Relaxed crystal structures

PbHfO3 (Pnma), relaxed in r2SCAN+rVV10:
{"group": "Pnma", "cell": {"a": 7.558, "b": 3.271, "c": 11.825}, "sites": [["Pb", "4c", 1.0179, 0.25, 0.2022], ["Hf", "4c", 0.3121, 0.25, 0.9659], ["O", "4c", 0.2044, 0.25, 0.8083], ["O", "4c", 0.3212, 0.25, 0.5209], ["O", "4c", 0.5111, 0.25, 0.0925]]}

LuBiO3 (Pnma), relaxed in r2SCAN+rVV10:
{"group": "Pnma", "cell": {"a": 15.988, "b": 3.595, "c": 5.388}, "sites": [["Bi", "4c", 0.0743, 0.25, 0.2654], ["Lu", "4c", 0.2032, 0.75, 0.6935], ["O", "4c", 0.0699, 0.75, 0.4997], ["O", "4c", 0.1913, 0.25, 0.4503], ["O", "4c", 0.1761, 0.25, 0.9557]]}

PbLuO2F (Pnma), relaxed in r2SCAN+rVV10:
{"group": "Pnma", "cell": {"a": 16.052, "b": 3.582, "c": 5.633}, "sites": [["Pb", "4c", 0.0514, 0.25, 0.2576], ["Lu", "4c", 0.2064, 0.75, 0.566], ["O", "4c", 0.0704, 0.75, 0.5019], ["O", "4c", 0.1994, 0.25, 0.3438], ["F", "4c", 0.1772, 0.25, 0.8251]]}

PbLuO2F (Pnma), relaxed in r2SCAN:
{"group": "Pnma", "cell": {"a": 16.116, "b": 3.603, "c": 5.678}, "sites": [["Pb", "4c", 0.0516, 0.25, 0.2605], ["Lu", "4c", 0.2069, 0.75, 0.5634], ["O", "4c", 0.0709, 0.75, 0.5011], ["O", "4c", 0.1996, 0.25, 0.3427], ["F", "4c", 0.1781, 0.25, 0.8213]]}

PbBiO2F (Pnma), relaxed in r2SCAN+rVV10:
{"group": "Pnma", "cell": {"a": 13.827, "b": 3.669, "c": 7.092}, "sites": [["Pb", "4c", -0.0004, 0.25, 0.27], ["Bi", "4c", 0.2162, 0.75, 0.395], ["O", "4c", 0.0598, 0.75, 0.4203], ["O", "4c", 0.1754, 0.25, 0.234], ["F", "4c", 0.1668, 0.25, 0.6435]]}

PbLaO2F (Pnma), relaxed in r2SCAN+rVV10:
{"group": "Pnma", "cell": {"a": 16.108, "b": 3.9, "c": 6.203}, "sites": [["Pb", "4c", 0.0447, 0.25, 0.2735], ["La", "4c", 0.205, 0.75, 0.5637], ["O", "4c", 0.0615, 0.75, 0.4713], ["O", "4c", 0.1927, 0.25, 0.3442], ["F", "4c", 0.1745, 0.25, 0.8145]]}

PbHfO3 (Pnma), relaxed in r2SCAN+rVV10:
{"group": "Pnma", "cell": {"a": 16.19, "b": 3.424, "c": 5.32}, "sites": [["Pb", "4c", 0.0542, 0.25, 0.2464], ["Hf", "4c", 0.209, 0.75, 0.5973], ["O", "4c", 0.0759, 0.75, 0.5219], ["O", "4c", 0.1933, 0.25, 0.3535], ["O", "4c", 0.1915, 0.25, 0.8396]]}

TlHfO2F (Pnma), relaxed in r2SCAN+rVV10:
{"group": "Pnma", "cell": {"a": 17.498, "b": 3.349, "c": 5.265}, "sites": [["Tl", "4c", 0.0712, 0.25, 0.2136], ["Hf", "4c", 0.2111, 0.75, 0.6732], ["F", "4c", 0.092, 0.75, 0.6409], ["O", "4c", 0.1961, 0.25, 0.4258], ["O", "4c", 0.1941, 0.25, 0.9214]]}

PbLuO2F (Pnma), relaxed in r2SCAN+rVV10:
{"group": "Pnma", "cell": {"a": 16.682, "b": 3.537, "c": 5.463}, "sites": [["Pb", "4c", 0.0817, 0.25, 0.2173], ["Lu", "4c", 0.2067, 0.75, 0.6713], ["F", "4c", 0.0741, 0.75, 0.5298], ["O", "4c", 0.1918, 0.25, 0.4243], ["O", "4c", 0.1804, 0.25, 0.9277]]}

PbLuO2F (Pnma), relaxed in r2SCAN+rVV10:
{"group": "Pnma", "cell": {"a": 21.065, "b": 3.625, "c": 4.161}, "sites": [["Pb", "4c", 0.1844, 0.75, 0.9439], ["Lu", "4c", 0.0784, 0.25, 0.4399], ["O", "4c", 0.1175, 0.25, 0.9405], ["O", "4c", 0.1368, 0.75, 0.4477], ["F", "4c", 0.986, 0.25, 0.7086]]}

PbLuO2F (P21/c), relaxed in r2SCAN+rVV10:
{"group": "P2_1/c", "cell": {"a": 10.529, "b": 5.457, "c": 5.541, "beta": 94.92}, "sites": [["Pb", "4e", 0.3689, 0.9771, 0.7279], ["Lu", "4e", 0.1557, 0.0241, 0.1885], ["O", "4e", 0.2352, 0.7494, 0.451], ["O", "4e", 0.2717, 0.2457, 0.4654], ["F", "4e", 0.0274, 0.3192, 0.3467]]}

PbBiO2F (P4/nmm), relaxed in r2SCAN+rVV10:
{"group": "P4/nmm", "origin": 2, "cell": {"a": 3.971, "c": 10.742}, "sites": [["Pb", "2c", 0.25, 0.25, 0.3775], ["Bi", "2c", 0.25, 0.25, 0.8482], ["O", "4f", 0.75, 0.25, 0.2668], ["F", "2a", 0.75, 0.25, 0]]}

LuBiO3 (Pnma), relaxed in r2SCAN+rVV10:
{"group": "Pnma", "cell": {"a": 20.481, "b": 3.6, "c": 4.134}, "sites": [["Bi", "4c", 0.0698, 0.25, 0.2503], ["Lu", "4c", 0.1893, 0.75, 0.7671], ["O", "4c", 0.1271, 0.75, 0.2642], ["O", "4c", 0.1046, 0.25, 0.7471], ["O", "4c", 0.2287, 0.25, 0.9587]]}
